Relaxed structures from a DFT study of an adlayer of atomic Si on Rh(111)

They can include metastable forms and reference structures, such as a clean host or a free molecule. Learned potentials proposed many of the starting structures, and made any amorphous part.

A slab (Rh64Si), relaxed in rev-vdW-DF2 with the first 32 atoms held:
65
Lattice="10.7803 0 0 -5.3901 9.336 0 0 0 22.5" pbc="T T F"
Rh 0 1.556 6
Rh 2.695 1.556 6
Rh 5.39 1.556 6
Rh 8.085 1.556 6
Rh -1.347 3.89 6
Rh 1.347 3.89 6
Rh 4.043 3.89 6
Rh 6.738 3.89 6
Rh -2.695 6.224 6
Rh 0 6.224 6
Rh 2.695 6.224 6
Rh 5.39 6.224 6
Rh -4.043 8.558 6
Rh -1.348 8.558 6
Rh 1.348 8.558 6
Rh 4.043 8.558 6
Rh 1.347 0.778 8.2
Rh 4.043 0.778 8.2
Rh 6.738 0.778 8.2
Rh 9.433 0.778 8.2
Rh 0 3.112 8.2
Rh 2.695 3.112 8.2
Rh 5.39 3.112 8.2
Rh 8.085 3.112 8.2
Rh -1.347 5.446 8.2
Rh 1.347 5.446 8.2
Rh 4.043 5.446 8.2
Rh 6.738 5.446 8.2
Rh -2.695 7.78 8.2
Rh 0 7.78 8.2
Rh 2.695 7.78 8.2
Rh 5.39 7.78 8.2
Rh -0.012 4.675 10.348
Rh 5.389 4.675 10.349
Rh -2.702 9.333 10.349
Rh -0.002 0.008 10.368
Rh 5.379 0.007 10.367
Rh 8.077 0.004 10.363
Rh -1.346 2.338 10.367
Rh 1.35 2.341 10.381
Rh 4.03 2.341 10.38
Rh 6.726 2.34 10.367
Rh 2.69 4.662 10.381
Rh 8.08 4.672 10.369
Rh -1.354 7.004 10.369
Rh 1.345 6.999 10.367
Rh 4.035 7 10.368
Rh 6.733 7.005 10.367
Rh -0.032 1.55 12.54
Rh 5.404 1.548 12.539
Rh 8.078 1.562 12.528
Rh -1.357 3.894 12.528
Rh 6.727 3.897 12.529
Rh -2.705 6.23 12.533
Rh -0.009 6.23 12.528
Rh 5.381 6.227 12.528
Rh 2.685 6.255 12.539
Rh -4.05 8.564 12.528
Rh -1.358 8.563 12.529
Rh 1.338 8.561 12.528
Rh 4.036 8.562 12.529
Rh 2.691 1.527 12.611
Rh 1.305 3.915 12.613
Rh 4.066 3.908 12.611
Si 2.676 3.123 14.303

A slab (Rh64Si4), relaxed in rev-vdW-DF2 with the first 32 atoms held:
68
Lattice="10.7803 0 0 -5.3901 9.336 0 0 0 22.5" pbc="T T F"
Rh 0 1.556 6
Rh 2.695 1.556 6
Rh 5.39 1.556 6
Rh 8.085 1.556 6
Rh -1.347 3.89 6
Rh 1.347 3.89 6
Rh 4.043 3.89 6
Rh 6.738 3.89 6
Rh -2.695 6.224 6
Rh 0 6.224 6
Rh 2.695 6.224 6
Rh 5.39 6.224 6
Rh -4.043 8.558 6
Rh -1.348 8.558 6
Rh 1.348 8.558 6
Rh 4.043 8.558 6
Rh 1.347 0.778 8.2
Rh 4.043 0.778 8.2
Rh 6.738 0.778 8.2
Rh 9.433 0.778 8.2
Rh 0 3.112 8.2
Rh 2.695 3.112 8.2
Rh 5.39 3.112 8.2
Rh 8.085 3.112 8.2
Rh -1.347 5.446 8.2
Rh 1.347 5.446 8.2
Rh 4.043 5.446 8.2
Rh 6.738 5.446 8.2
Rh -2.695 7.78 8.2
Rh 0 7.78 8.2
Rh 2.695 7.78 8.2
Rh 5.39 7.78 8.2
Rh 2.691 0.008 10.369
Rh 5.388 0.003 10.37
Rh 8.078 0.001 10.367
Rh -1.351 2.342 10.369
Rh 1.345 2.337 10.37
Rh 4.035 2.335 10.367
Rh 6.751 2.327 10.374
Rh -2.697 4.671 10.37
Rh -0.008 4.668 10.367
Rh 2.709 4.661 10.374
Rh 5.386 4.676 10.369
Rh -1.334 6.995 10.374
Rh 1.344 7.01 10.369
Rh 4.04 7.005 10.37
Rh 6.73 7.003 10.367
Rh -5.376 9.329 10.374
Rh 8.077 1.561 12.542
Rh 4.035 3.895 12.542
Rh -0.008 6.229 12.542
Rh -4.051 8.563 12.542
Rh -0.067 1.533 12.591
Rh 2.731 1.536 12.599
Rh 5.377 1.628 12.594
Rh -1.312 3.87 12.599
Rh 6.671 3.866 12.591
Rh 1.334 3.962 12.595
Rh 2.628 6.2 12.591
Rh 5.427 6.204 12.599
Rh -2.708 6.297 12.594
Rh -1.414 8.535 12.591
Rh 1.384 8.537 12.599
Rh 4.029 8.63 12.594
Si 5.371 0.013 14.252
Si 1.328 2.347 14.251
Si 8.064 4.682 14.251
Si 4.023 7.015 14.251

A slab (Rh64Si4), relaxed in rev-vdW-DF2 with the first 32 atoms held:
68
Lattice="10.7803 0 0 -5.3901 9.336 0 0 0 22.5" pbc="T T F"
Rh 0 1.556 6
Rh 2.695 1.556 6
Rh 5.39 1.556 6
Rh 8.085 1.556 6
Rh -1.347 3.89 6
Rh 1.347 3.89 6
Rh 4.043 3.89 6
Rh 6.738 3.89 6
Rh -2.695 6.224 6
Rh 0 6.224 6
Rh 2.695 6.224 6
Rh 5.39 6.224 6
Rh -4.043 8.558 6
Rh -1.348 8.558 6
Rh 1.348 8.558 6
Rh 4.043 8.558 6
Rh 1.347 0.778 8.2
Rh 4.043 0.778 8.2
Rh 6.738 0.778 8.2
Rh 9.433 0.778 8.2
Rh 0 3.112 8.2
Rh 2.695 3.112 8.2
Rh 5.39 3.112 8.2
Rh 8.085 3.112 8.2
Rh -1.347 5.446 8.2
Rh 1.347 5.446 8.2
Rh 4.043 5.446 8.2
Rh 6.738 5.446 8.2
Rh -2.695 7.78 8.2
Rh 0 7.78 8.2
Rh 2.695 7.78 8.2
Rh 5.39 7.78 8.2
Rh -0.001 0.014 10.366
Rh 2.691 0.002 10.374
Rh 5.389 0.014 10.366
Rh 8.082 0.002 10.374
Rh -1.337 2.328 10.372
Rh 1.335 2.328 10.366
Rh 4.053 2.328 10.372
Rh 6.725 2.328 10.366
Rh -2.696 4.681 10.366
Rh -0.004 4.67 10.374
Rh 2.694 4.682 10.366
Rh 5.387 4.67 10.374
Rh -4.032 6.996 10.372
Rh -1.36 6.996 10.366
Rh 1.359 6.996 10.372
Rh 4.03 6.996 10.366
Rh -0.011 1.562 12.538
Rh 5.379 1.562 12.538
Rh -2.706 6.23 12.538
Rh 2.684 6.23 12.538
Rh 2.685 1.614 12.594
Rh 8.075 1.613 12.594
Rh -1.403 3.87 12.594
Rh 1.39 3.866 12.589
Rh 3.988 3.87 12.594
Rh 6.779 3.866 12.589
Rh -0.01 6.282 12.594
Rh 5.38 6.282 12.594
Rh -4.097 8.538 12.594
Rh -1.306 8.534 12.589
Rh 1.293 8.538 12.594
Rh 4.085 8.534 12.589
Si 2.695 0.001 14.259
Si 8.086 -0.001 14.259
Si 0 4.667 14.259
Si 5.39 4.669 14.259

A slab (Rh64Si4), relaxed in rev-vdW-DF2 with the first 32 atoms held:
68
Lattice="10.7803 0 0 -5.3901 9.336 0 0 0 22.5" pbc="T T F"
Rh 0 1.556 6
Rh 2.695 1.556 6
Rh 5.39 1.556 6
Rh 8.085 1.556 6
Rh -1.347 3.89 6
Rh 1.347 3.89 6
Rh 4.043 3.89 6
Rh 6.738 3.89 6
Rh -2.695 6.224 6
Rh 0 6.224 6
Rh 2.695 6.224 6
Rh 5.39 6.224 6
Rh -4.043 8.558 6
Rh -1.348 8.558 6
Rh 1.348 8.558 6
Rh 4.043 8.558 6
Rh 1.347 0.778 8.2
Rh 4.043 0.778 8.2
Rh 6.738 0.778 8.2
Rh 9.433 0.778 8.2
Rh 0 3.112 8.2
Rh 2.695 3.112 8.2
Rh 5.39 3.112 8.2
Rh 8.085 3.112 8.2
Rh -1.347 5.446 8.2
Rh 1.347 5.446 8.2
Rh 4.043 5.446 8.2
Rh 6.738 5.446 8.2
Rh -2.695 7.78 8.2
Rh 0 7.78 8.2
Rh 2.695 7.78 8.2
Rh 5.39 7.78 8.2
Rh -0.004 0.013 10.364
Rh 2.692 0.007 10.367
Rh 5.385 0.013 10.361
Rh 8.08 0.01 10.369
Rh 1.346 2.339 10.371
Rh 4.037 2.339 10.371
Rh 6.739 2.332 10.38
Rh 9.431 2.332 10.381
Rh -0.014 4.665 10.366
Rh 2.691 4.655 10.367
Rh 5.398 4.664 10.372
Rh 8.082 4.661 10.376
Rh -1.347 6.996 10.37
Rh 1.351 7.005 10.371
Rh 4.034 7.003 10.365
Rh 6.73 6.998 10.364
Rh -0.001 6.246 12.537
Rh 2.685 6.232 12.54
Rh 5.368 6.241 12.534
Rh -4.042 8.555 12.534
Rh -1.362 8.551 12.533
Rh -0.04 1.532 12.612
Rh 2.692 1.526 12.625
Rh 5.415 1.532 12.608
Rh 8.077 1.613 12.601
Rh -1.307 3.876 12.601
Rh 6.677 3.878 12.606
Rh 1.33 3.977 12.594
Rh 4.034 3.975 12.595
Rh -2.706 6.304 12.588
Rh 1.276 8.526 12.585
Rh 4.107 8.521 12.582
Si 2.698 9.307 14.235
Si 1.268 2.415 14.306
Si 4.126 2.417 14.309
Si -2.699 4.702 14.252

A slab (Rh64Si4), relaxed in rev-vdW-DF2 with the first 32 atoms held:
68
Lattice="10.7803 0 0 -5.3901 9.336 0 0 0 22.5" pbc="T T F"
Rh 0 1.556 6
Rh 2.695 1.556 6
Rh 5.39 1.556 6
Rh 8.085 1.556 6
Rh -1.347 3.89 6
Rh 1.347 3.89 6
Rh 4.043 3.89 6
Rh 6.738 3.89 6
Rh -2.695 6.224 6
Rh 0 6.224 6
Rh 2.695 6.224 6
Rh 5.39 6.224 6
Rh -4.043 8.558 6
Rh -1.348 8.558 6
Rh 1.348 8.558 6
Rh 4.043 8.558 6
Rh 1.347 0.778 8.2
Rh 4.043 0.778 8.2
Rh 6.738 0.778 8.2
Rh 9.433 0.778 8.2
Rh 0 3.112 8.2
Rh 2.695 3.112 8.2
Rh 5.39 3.112 8.2
Rh 8.085 3.112 8.2
Rh -1.347 5.446 8.2
Rh 1.347 5.446 8.2
Rh 4.043 5.446 8.2
Rh 6.738 5.446 8.2
Rh -2.695 7.78 8.2
Rh 0 7.78 8.2
Rh 2.695 7.78 8.2
Rh 5.39 7.78 8.2
Rh 10.772 0.002 10.364
Rh 1.349 2.338 10.366
Rh 4.044 2.339 10.37
Rh 6.721 2.33 10.363
Rh 9.428 2.332 10.367
Rh -2.694 4.677 10.373
Rh -0.007 4.679 10.37
Rh 2.696 4.678 10.369
Rh 5.38 4.677 10.369
Rh -4.037 6.998 10.371
Rh -1.348 6.999 10.376
Rh 1.346 7.004 10.378
Rh 4.029 6.99 10.367
Rh -2.703 9.33 10.366
Rh 0.008 9.332 10.374
Rh 2.687 9.334 10.374
Rh 0.003 1.566 12.531
Rh 2.681 1.552 12.532
Rh 5.364 1.563 12.536
Rh -1.353 3.875 12.536
Rh -4.062 8.584 12.534
Rh 8.082 1.62 12.587
Rh 1.287 3.855 12.597
Rh 4.038 3.859 12.627
Rh 6.784 3.864 12.6
Rh -2.75 6.202 12.603
Rh 0.035 6.194 12.601
Rh 2.682 6.286 12.606
Rh 5.392 6.292 12.595
Rh 1.284 8.548 12.607
Rh 4.099 8.542 12.591
Rh -1.369 8.642 12.588
Si -1.348 7.04 14.248
Si 8.096 0.012 14.251
Si 2.589 4.706 14.305
Si 5.489 4.727 14.308

A slab (Rh64Si6), relaxed in rev-vdW-DF2 with the first 32 atoms held:
70
Lattice="10.7803 0 0 -5.3901 9.336 0 0 0 22.5" pbc="T T F"
Rh 0 1.556 6
Rh 2.695 1.556 6
Rh 5.39 1.556 6
Rh 8.085 1.556 6
Rh -1.347 3.89 6
Rh 1.347 3.89 6
Rh 4.043 3.89 6
Rh 6.738 3.89 6
Rh -2.695 6.224 6
Rh 0 6.224 6
Rh 2.695 6.224 6
Rh 5.39 6.224 6
Rh -4.043 8.558 6
Rh -1.348 8.558 6
Rh 1.348 8.558 6
Rh 4.043 8.558 6
Rh 1.347 0.778 8.2
Rh 4.043 0.778 8.2
Rh 6.738 0.778 8.2
Rh 9.433 0.778 8.2
Rh 0 3.112 8.2
Rh 2.695 3.112 8.2
Rh 5.39 3.112 8.2
Rh 8.085 3.112 8.2
Rh -1.347 5.446 8.2
Rh 1.347 5.446 8.2
Rh 4.043 5.446 8.2
Rh 6.738 5.446 8.2
Rh -2.695 7.78 8.2
Rh 0 7.78 8.2
Rh 2.695 7.78 8.2
Rh 5.39 7.78 8.2
Rh -0.008 0.014 10.36
Rh 5.392 0.006 10.367
Rh 8.093 0.001 10.375
Rh -1.345 2.332 10.375
Rh 1.351 2.335 10.374
Rh 4.047 2.328 10.367
Rh 6.728 2.335 10.362
Rh 0 4.668 10.383
Rh 2.694 4.674 10.37
Rh 5.385 4.676 10.37
Rh 8.086 4.664 10.374
Rh -4.027 7.003 10.368
Rh -1.353 7 10.371
Rh 1.342 7.007 10.373
Rh 4.033 6.988 10.366
Rh -2.701 9.33 10.369
Rh 5.379 1.561 12.53
Rh 0.039 1.54 12.599
Rh 2.696 1.595 12.605
Rh 8.048 1.573 12.622
Rh -1.361 3.933 12.612
Rh 1.307 3.871 12.61
Rh 4.043 3.862 12.62
Rh 6.757 3.87 12.603
Rh -2.746 6.199 12.601
Rh 0.031 6.211 12.608
Rh 2.68 6.281 12.602
Rh 5.386 6.281 12.596
Rh -4.101 8.543 12.596
Rh 4.075 8.531 12.593
Rh -1.33 8.578 12.621
Rh 1.306 8.559 12.606
Si 2.599 0.045 14.323
Si -1.273 2.377 14.325
Si 2.619 4.714 14.319
Si 5.471 4.731 14.325
Si -1.352 6.913 14.321
Si 2.702 9.236 14.33

A slab (Rh64Si6), relaxed in rev-vdW-DF2 with the first 32 atoms held:
70
Lattice="10.7803 0 0 -5.3901 9.336 0 0 0 22.5" pbc="T T F"
Rh 0 1.556 6
Rh 2.695 1.556 6
Rh 5.39 1.556 6
Rh 8.085 1.556 6
Rh -1.347 3.89 6
Rh 1.347 3.89 6
Rh 4.043 3.89 6
Rh 6.738 3.89 6
Rh -2.695 6.224 6
Rh 0 6.224 6
Rh 2.695 6.224 6
Rh 5.39 6.224 6
Rh -4.043 8.558 6
Rh -1.348 8.558 6
Rh 1.348 8.558 6
Rh 4.043 8.558 6
Rh 1.347 0.778 8.2
Rh 4.043 0.778 8.2
Rh 6.738 0.778 8.2
Rh 9.433 0.778 8.2
Rh 0 3.112 8.2
Rh 2.695 3.112 8.2
Rh 5.39 3.112 8.2
Rh 8.085 3.112 8.2
Rh -1.347 5.446 8.2
Rh 1.347 5.446 8.2
Rh 4.043 5.446 8.2
Rh 6.738 5.446 8.2
Rh -2.695 7.78 8.2
Rh 0 7.78 8.2
Rh 2.695 7.78 8.2
Rh 5.39 7.78 8.2
Rh 2.693 0.011 10.362
Rh 5.388 0.001 10.369
Rh 8.083 0.007 10.361
Rh 1.353 2.33 10.383
Rh 4.032 2.33 10.362
Rh 6.753 2.325 10.369
Rh 9.426 2.332 10.361
Rh -0.002 4.675 10.361
Rh 2.706 4.662 10.385
Rh 5.389 4.679 10.362
Rh 8.083 4.669 10.369
Rh -1.332 6.993 10.369
Rh 1.341 7 10.361
Rh 4.048 6.999 10.383
Rh 6.727 6.998 10.362
Rh -5.379 9.33 10.385
Rh 8.064 1.568 12.533
Rh -0.021 6.236 12.533
Rh 2.725 1.539 12.596
Rh -0.049 1.579 12.647
Rh 5.388 1.615 12.597
Rh -1.331 3.881 12.587
Rh 1.303 3.921 12.647
Rh 4.073 3.872 12.6
Rh 6.685 3.863 12.597
Rh 2.646 6.247 12.648
Rh 5.42 6.207 12.596
Rh -2.697 6.283 12.597
Rh -4.012 8.54 12.6
Rh -1.4 8.531 12.597
Rh 1.364 8.549 12.587
Rh 3.998 8.589 12.648
Si 5.367 0.013 14.27
Si 8.062 4.681 14.27
Si 1.422 2.291 14.383
Si 2.781 4.619 14.396
Si 4.119 6.958 14.383
Si -5.304 9.287 14.396

A slab (Rh64Si6), relaxed in rev-vdW-DF2 with the first 32 atoms held:
70
Lattice="10.7803 0 0 -5.3901 9.336 0 0 0 22.5" pbc="T T F"
Rh 0 1.556 6
Rh 2.695 1.556 6
Rh 5.39 1.556 6
Rh 8.085 1.556 6
Rh -1.347 3.89 6
Rh 1.347 3.89 6
Rh 4.043 3.89 6
Rh 6.738 3.89 6
Rh -2.695 6.224 6
Rh 0 6.224 6
Rh 2.695 6.224 6
Rh 5.39 6.224 6
Rh -4.043 8.558 6
Rh -1.348 8.558 6
Rh 1.348 8.558 6
Rh 4.043 8.558 6
Rh 1.347 0.778 8.2
Rh 4.043 0.778 8.2
Rh 6.738 0.778 8.2
Rh 9.433 0.778 8.2
Rh 0 3.112 8.2
Rh 2.695 3.112 8.2
Rh 5.39 3.112 8.2
Rh 8.085 3.112 8.2
Rh -1.347 5.446 8.2
Rh 1.347 5.446 8.2
Rh 4.043 5.446 8.2
Rh 6.738 5.446 8.2
Rh -2.695 7.78 8.2
Rh 0 7.78 8.2
Rh 2.695 7.78 8.2
Rh 5.39 7.78 8.2
Rh 2.704 0 10.349
Rh 5.387 0.002 10.374
Rh 8.076 0.009 10.362
Rh -1.343 2.329 10.371
Rh 1.35 2.336 10.369
Rh 4.041 2.335 10.37
Rh 6.736 2.332 10.382
Rh -2.694 4.668 10.377
Rh -0.022 4.669 10.358
Rh 2.693 4.658 10.359
Rh 5.402 4.654 10.35
Rh -1.353 6.999 10.373
Rh 1.355 7.008 10.362
Rh 4.045 7.007 10.38
Rh 6.734 7.005 10.376
Rh -5.385 9.334 10.383
Rh 2.67 6.213 12.536
Rh 2.682 1.533 12.622
Rh 5.414 1.538 12.613
Rh -0.04 1.557 12.606
Rh 8.078 1.608 12.602
Rh -1.318 3.868 12.598
Rh 6.68 3.888 12.602
Rh 1.338 3.954 12.592
Rh 4.034 3.967 12.583
Rh -2.722 6.24 12.642
Rh 0.051 6.213 12.587
Rh 5.352 6.221 12.602
Rh 1.3 8.535 12.603
Rh -4.051 8.577 12.601
Rh -1.371 8.6 12.589
Rh 4.045 8.553 12.669
Si 7.97 0.069 14.315
Si 1.256 2.412 14.324
Si 4.12 2.418 14.31
Si 8.075 4.555 14.326
Si -1.24 7.061 14.318
Si 5.479 7.725 14.369

A slab (Rh64Si6), relaxed in rev-vdW-DF2 with the first 32 atoms held:
70
Lattice="10.7803 0 0 -5.3901 9.336 0 0 0 22.5" pbc="T T F"
Rh 0 1.556 6
Rh 2.695 1.556 6
Rh 5.39 1.556 6
Rh 8.085 1.556 6
Rh -1.347 3.89 6
Rh 1.347 3.89 6
Rh 4.043 3.89 6
Rh 6.738 3.89 6
Rh -2.695 6.224 6
Rh 0 6.224 6
Rh 2.695 6.224 6
Rh 5.39 6.224 6
Rh -4.043 8.558 6
Rh -1.348 8.558 6
Rh 1.348 8.558 6
Rh 4.043 8.558 6
Rh 1.347 0.778 8.2
Rh 4.043 0.778 8.2
Rh 6.738 0.778 8.2
Rh 9.433 0.778 8.2
Rh 0 3.112 8.2
Rh 2.695 3.112 8.2
Rh 5.39 3.112 8.2
Rh 8.085 3.112 8.2
Rh -1.347 5.446 8.2
Rh 1.347 5.446 8.2
Rh 4.043 5.446 8.2
Rh 6.738 5.446 8.2
Rh -2.695 7.78 8.2
Rh 0 7.78 8.2
Rh 2.695 7.78 8.2
Rh 5.39 7.78 8.2
Rh -1.343 2.335 10.373
Rh 1.345 2.342 10.367
Rh 4.038 2.327 10.368
Rh 6.737 2.349 10.364
Rh 0.001 4.666 10.375
Rh 2.693 4.665 10.371
Rh 5.382 4.668 10.361
Rh 8.087 4.661 10.369
Rh -4.039 7.018 10.37
Rh -1.352 7.001 10.368
Rh 1.341 7.008 10.367
Rh 4.042 6.998 10.375
Rh -2.7 9.33 10.373
Rh -0.002 9.334 10.362
Rh 2.699 9.33 10.366
Rh 5.384 9.334 10.375
Rh 6.731 3.904 12.537
Rh 1.342 8.576 12.534
Rh 0.028 1.538 12.589
Rh 5.43 1.542 12.605
Rh 8.026 1.528 12.583
Rh 2.664 1.567 12.619
Rh -1.361 3.947 12.601
Rh 1.303 3.886 12.607
Rh 4.07 3.893 12.624
Rh -2.744 6.192 12.595
Rh 0.027 6.217 12.609
Rh 2.665 6.243 12.634
Rh 5.439 6.196 12.592
Rh -4.089 8.553 12.618
Rh -1.32 8.569 12.62
Rh 4.022 8.6 12.614
Si 9.414 2.325 14.257
Si -1.371 6.902 14.33
Si 4.168 7.046 14.325
Si 4.133 2.289 14.385
Si 2.614 4.626 14.378
Si -2.762 9.303 14.383

A slab (Rh64Si8), relaxed in rev-vdW-DF2 with the first 32 atoms held:
72
Lattice="10.7803 0 0 -5.3901 9.336 0 0 0 22.5" pbc="T T F"
Rh 0 1.556 6
Rh 2.695 1.556 6
Rh 5.39 1.556 6
Rh 8.085 1.556 6
Rh -1.347 3.89 6
Rh 1.347 3.89 6
Rh 4.043 3.89 6
Rh 6.738 3.89 6
Rh -2.695 6.224 6
Rh 0 6.224 6
Rh 2.695 6.224 6
Rh 5.39 6.224 6
Rh -4.043 8.558 6
Rh -1.348 8.558 6
Rh 1.348 8.558 6
Rh 4.043 8.558 6
Rh 1.347 0.778 8.2
Rh 4.043 0.778 8.2
Rh 6.738 0.778 8.2
Rh 9.433 0.778 8.2
Rh 0 3.112 8.2
Rh 2.695 3.112 8.2
Rh 5.39 3.112 8.2
Rh 8.085 3.112 8.2
Rh -1.347 5.446 8.2
Rh 1.347 5.446 8.2
Rh 4.043 5.446 8.2
Rh 6.738 5.446 8.2
Rh -2.695 7.78 8.2
Rh 0 7.78 8.2
Rh 2.695 7.78 8.2
Rh 5.39 7.78 8.2
Rh 0 0.002 10.365
Rh 5.39 0.002 10.365
Rh 1.349 2.337 10.366
Rh 4.047 2.323 10.369
Rh 6.739 2.337 10.366
Rh 9.438 2.323 10.369
Rh 0 4.67 10.365
Rh 2.692 4.657 10.369
Rh 5.39 4.67 10.365
Rh 8.082 4.657 10.369
Rh -4.041 7.005 10.366
Rh -1.343 6.991 10.369
Rh 1.349 7.005 10.366
Rh 4.047 6.991 10.369
Rh -2.698 9.325 10.369
Rh 2.692 9.325 10.369
Rh 0.022 1.557 12.604
Rh 2.667 1.568 12.623
Rh 5.412 1.557 12.604
Rh 8.057 1.568 12.623
Rh -1.333 3.901 12.626
Rh 1.312 3.895 12.607
Rh 4.057 3.901 12.625
Rh 6.702 3.895 12.607
Rh -2.723 6.236 12.623
Rh 0.022 6.225 12.604
Rh 2.667 6.236 12.623
Rh 5.412 6.225 12.604
Rh -4.078 8.563 12.607
Rh -1.333 8.569 12.625
Rh 1.312 8.563 12.607
Rh 4.057 8.569 12.625
Si -1.263 2.308 14.397
Si 4.128 2.309 14.397
Si 2.606 4.644 14.397
Si 7.996 4.645 14.397
Si -1.263 6.977 14.397
Si 4.127 6.977 14.397
Si -2.784 9.312 14.397
Si 2.606 9.313 14.397

A slab (Rh64Si8), relaxed in rev-vdW-DF2 with the first 32 atoms held:
72
Lattice="10.7803 0 0 -5.3901 9.336 0 0 0 22.5" pbc="T T F"
Rh 0 1.556 6
Rh 2.695 1.556 6
Rh 5.39 1.556 6
Rh 8.085 1.556 6
Rh -1.347 3.89 6
Rh 1.347 3.89 6
Rh 4.043 3.89 6
Rh 6.738 3.89 6
Rh -2.695 6.224 6
Rh 0 6.224 6
Rh 2.695 6.224 6
Rh 5.39 6.224 6
Rh -4.043 8.558 6
Rh -1.348 8.558 6
Rh 1.348 8.558 6
Rh 4.043 8.558 6
Rh 1.347 0.778 8.2
Rh 4.043 0.778 8.2
Rh 6.738 0.778 8.2
Rh 9.433 0.778 8.2
Rh 0 3.112 8.2
Rh 2.695 3.112 8.2
Rh 5.39 3.112 8.2
Rh 8.085 3.112 8.2
Rh -1.347 5.446 8.2
Rh 1.347 5.446 8.2
Rh 4.043 5.446 8.2
Rh 6.738 5.446 8.2
Rh -2.695 7.78 8.2
Rh 0 7.78 8.2
Rh 2.695 7.78 8.2
Rh 5.39 7.78 8.2
Rh -1.35 2.352 10.349
Rh 4.04 2.352 10.349
Rh -1.35 7.019 10.349
Rh 4.04 7.019 10.349
Rh 1.347 2.325 10.364
Rh 6.737 2.325 10.364
Rh 0.006 4.666 10.373
Rh 2.691 4.666 10.373
Rh 5.396 4.666 10.373
Rh 8.081 4.666 10.373
Rh 1.346 6.993 10.365
Rh 6.737 6.993 10.364
Rh -5.384 9.334 10.374
Rh -2.7 9.334 10.373
Rh 0.006 9.334 10.374
Rh 2.69 9.334 10.373
Rh 0.004 1.562 12.643
Rh 2.679 1.56 12.64
Rh 5.394 1.562 12.642
Rh 8.069 1.56 12.639
Rh -1.354 3.9 12.6
Rh 1.342 3.916 12.604
Rh 4.036 3.9 12.599
Rh 6.732 3.916 12.604
Rh -2.711 6.228 12.641
Rh 0.004 6.23 12.642
Rh 2.679 6.228 12.641
Rh 5.394 6.23 12.64
Rh -4.048 8.584 12.604
Rh -1.354 8.568 12.599
Rh 1.342 8.584 12.605
Rh 4.036 8.568 12.599
Si 1.334 0.715 14.415
Si 6.724 0.716 14.415
Si -1.355 2.427 14.383
Si 4.037 2.427 14.383
Si 1.333 5.383 14.415
Si 6.721 5.384 14.415
Si -1.352 7.095 14.383
Si 4.04 7.095 14.383

A slab (Rh64Si8), relaxed in rev-vdW-DF2 with the first 32 atoms held:
72
Lattice="10.7803 0 0 -5.3901 9.336 0 0 0 22.5" pbc="T T F"
Rh 0 1.556 6
Rh 2.695 1.556 6
Rh 5.39 1.556 6
Rh 8.085 1.556 6
Rh -1.347 3.89 6
Rh 1.347 3.89 6
Rh 4.043 3.89 6
Rh 6.738 3.89 6
Rh -2.695 6.224 6
Rh 0 6.224 6
Rh 2.695 6.224 6
Rh 5.39 6.224 6
Rh -4.043 8.558 6
Rh -1.348 8.558 6
Rh 1.348 8.558 6
Rh 4.043 8.558 6
Rh 1.347 0.778 8.2
Rh 4.043 0.778 8.2
Rh 6.738 0.778 8.2
Rh 9.433 0.778 8.2
Rh 0 3.112 8.2
Rh 2.695 3.112 8.2
Rh 5.39 3.112 8.2
Rh 8.085 3.112 8.2
Rh -1.347 5.446 8.2
Rh 1.347 5.446 8.2
Rh 4.043 5.446 8.2
Rh 6.738 5.446 8.2
Rh -2.695 7.78 8.2
Rh 0 7.78 8.2
Rh 2.695 7.78 8.2
Rh 5.39 7.78 8.2
Rh 2.698 0.006 10.374
Rh 5.388 0.015 10.373
Rh 8.084 0 10.373
Rh 10.775 0.003 10.359
Rh -1.345 2.332 10.374
Rh 1.35 2.337 10.369
Rh 4.031 2.329 10.364
Rh 6.744 2.333 10.355
Rh -0.001 4.676 10.364
Rh 2.697 4.667 10.372
Rh 5.386 4.681 10.355
Rh 8.072 4.66 10.37
Rh -4.04 7.001 10.366
Rh -1.343 6.999 10.359
Rh 1.336 7.001 10.357
Rh 4.041 7.001 10.367
Rh -0.009 6.225 12.532
Rh 0.025 1.557 12.6
Rh 2.68 1.591 12.621
Rh 5.379 1.607 12.586
Rh 8.055 1.569 12.624
Rh 1.309 3.889 12.611
Rh 4.074 3.865 12.593
Rh 6.682 3.872 12.587
Rh -2.67 6.228 12.638
Rh 2.658 6.23 12.625
Rh 5.389 6.209 12.634
Rh -1.341 8.527 12.642
Rh 1.334 8.53 12.644
Rh -4.063 8.577 12.603
Rh 4.052 8.569 12.62
Rh -1.329 3.909 12.657
Si 2.716 4.535 14.347
Si 2.663 0.073 14.407
Si 5.382 0.14 14.391
Si -1.238 2.282 14.409
Si 7.952 4.588 14.391
Si 8.086 0 14.458
Si -4.024 7.041 14.452
Si 4.006 6.986 14.451
